Relaxed crystal structures

BaAg2SnSe4 (I-42m), relaxed in r2SCAN:
{"group": "I-42m", "cell": {"a": 7.294, "c": 8.536}, "sites": [["Ba", "2a", 0, 0, 0], ["Sn", "2b", 0, 0, 0.5], ["Ag", "4d", 0, 0.5, 0.25], ["Se", "8i", 0.2015, 0.2015, 0.3297]]}

BaAg2SnSe4 (I222), relaxed in PBEsol:
{"group": "I222", "cell": {"a": 7.064, "b": 7.407, "c": 8.314}, "sites": [["Ba", "2a", 0, 0, 0], ["Sn", "2c", 0, 0, 0.5], ["Ag", "4j", 0, 0.5, 0.1783], ["Se", "8k", 0.2069, 0.1995, 0.3226]]}

BaAg2ZrSe4 (I222), relaxed in r2SCAN:
{"group": "I222", "cell": {"a": 6.887, "b": 7.681, "c": 8.624}, "sites": [["Ba", "2a", 0, 0, 0], ["Zr", "2c", 0, 0, 0.5], ["Ag", "4j", 0, 0.5, 0.1656], ["Se", "8k", 0.2016, 0.1981, 0.3262]]}

BaAg2ZrSe4 (P2), relaxed in r2SCAN:
{"group": "P2", "cell": {"a": 6.094, "b": 6.083, "c": 7.671, "beta": 117.73}, "sites": [["Ba", "1b", 0, 0.258, 0.5], ["Zr", "1a", 0, -0.0125, 0], ["Ag", "1a", 0, 0.4899, 0], ["Ag", "1c", 0.5, -0.018, 0], ["Se", "2e", 0.3658, 0.2268, 0.2279], ["Se", "2e", 0.9015, 0.7585, 0.2322]]}

BaAg2TiSe4 (Pma2), relaxed in r2SCAN:
{"group": "Pma2", "cell": {"a": 13.597, "b": 5.968, "c": 5.994}, "sites": [["Ba", "2c", 0.25, 0.7411, 0.2785], ["Ti", "2a", 0, 0, 0.0183], ["Ag", "2a", 0, 0, 0.5179], ["Ag", "2b", 0, 0.5, 0.006], ["Se", "4d", 0.112, 0.2237, 0.2429], ["Se", "4d", 0.1132, 0.7795, 0.7982]]}

BaAg2TiSe4 (P2/c), relaxed in r2SCAN:
{"group": "P2/c", "cell": {"a": 5.992, "b": 6.013, "c": 14.976, "beta": 117.58}, "sites": [["Ba", "2a", 0, 0, 0], ["Ti", "2e", 0, 0.7141, 0.25], ["Ag", "2e", 0, 0.2153, 0.25], ["Ag", "2f", 0.5, 0.701, 0.25], ["Se", "4g", 0.3544, 0.9382, 0.3639], ["Se", "4g", 0.9156, 0.4958, 0.3661]]}

BaAg2SnSe4 (P2/c), relaxed in r2SCAN:
{"group": "P2/c", "cell": {"a": 6.039, "b": 6.225, "c": 15.14, "beta": 117.08}, "sites": [["Ba", "2a", 0, 0, 0], ["Sn", "2e", 0, 0.7175, 0.25], ["Ag", "2e", 0, 0.2612, 0.25], ["Ag", "2f", 0.5, 0.732, 0.25], ["Se", "4g", 0.3438, 0.9758, 0.3645], ["Se", "4g", 0.9013, 0.5153, 0.3772]]}

BaAg2TiSe4 (I222), relaxed in r2SCAN:
{"group": "I222", "cell": {"a": 6.809, "b": 7.555, "c": 8.475}, "sites": [["Ba", "2a", 0, 0, 0], ["Ti", "2c", 0, 0, 0.5], ["Ag", "4j", 0, 0.5, 0.1713], ["Se", "8k", 0.1907, 0.1932, 0.3346]]}

BaAg2TiSe4 (P2), relaxed in r2SCAN:
{"group": "P2", "cell": {"a": 5.986, "b": 6.006, "c": 7.508, "beta": 117.11}, "sites": [["Ba", "1b", 0, 0.266, 0.5], ["Ti", "1a", 0, 0.0007, 0], ["Ag", "1a", 0, 0.5014, 0], ["Ag", "1c", 0.5, 0.9849, 0], ["Se", "2e", 0.3526, 0.2253, 0.2253], ["Se", "2e", 0.9137, 0.7809, 0.2314]]}

BaAg2TiSe4 (P2/c), relaxed in PBEsol:
{"group": "P2/c", "cell": {"a": 5.899, "b": 5.918, "c": 14.652, "beta": 117.28}, "sites": [["Ba", "2a", 0, 0, 0], ["Ti", "2e", 0, 0.7166, 0.25], ["Ag", "2e", 0, 0.2168, 0.25], ["Ag", "2f", 0.5, 0.7089, 0.25], ["Se", "4g", 0.3575, 0.9436, 0.3664], ["Se", "4g", 0.9106, 0.4948, 0.3673]]}

BaLaAgSe3 (Cmcm), relaxed in r2SCAN:
{"group": "Cmcm", "cell": {"a": 4.397, "b": 14.305, "c": 11.157}, "sites": [["Ag", "4c", 0, 0.4723, 0.25], ["Ba", "4c", 0, 0.7499, 0.25], ["La", "4a", 0, 0, 0], ["Se", "4c", 0, 0.0814, 0.25], ["Se", "8f", 0, 0.3608, 0.0615]]}

BaAg2TiSe4 (Ama2), relaxed in r2SCAN:
{"group": "Ama2", "cell": {"a": 7.971, "b": 18.946, "c": 5.977}, "sites": [["Ba", "4b", 0.25, 0.8149, 0.746], ["Ti", "4b", 0.25, 0.1151, -0.0399], ["Ag", "4b", 0.25, 0.1073, 0.464], ["Ag", "4a", 0, 0, 0.0431], ["Se", "8c", -0.001, 0.1288, 0.187], ["Se", "4b", 0.25, 0.005, 0.7468], ["Se", "4b", 0.25, 0.2186, 0.7339]]}

BaAg2TiSe4 (Ama2), relaxed in r2SCAN:
{"group": "Ama2", "cell": {"a": 10.997, "b": 10.358, "c": 7.779}, "sites": [["Ba", "4a", 0, 0, 0], ["Ti", "4b", 0.25, 0.3062, 0.9791], ["Ag", "8c", 0.1098, 0.0734, 0.5203], ["Se", "4b", 0.25, 0.9832, 0.2748], ["Se", "4b", 0.25, 0.1123, 0.8189], ["Se", "8c", 0.0703, 0.2979, 0.1566]]}

BaAg2TiSe4 (Cc), relaxed in r2SCAN:
{"group": "Cc", "cell": {"a": 6.044, "b": 18.307, "c": 8.724, "beta": 78.95}, "sites": [["Ba", "4a", 0.72, 0.8167, 0.32], ["Ti", "4a", 0.9047, 0.1153, 0.2274], ["Ag", "4a", 0.4056, 0.1098, 0.2259], ["Ag", "4a", -0.0586, -0.0056, -0.0116], ["Se", "4a", 0.1843, 0.1136, 0.9874], ["Se", "4a", 0.0641, 0.1427, 0.453], ["Se", "4a", 0.6811, 0.0037, 0.2688], ["Se", "4a", 0.6912, 0.2216, 0.1972]]}
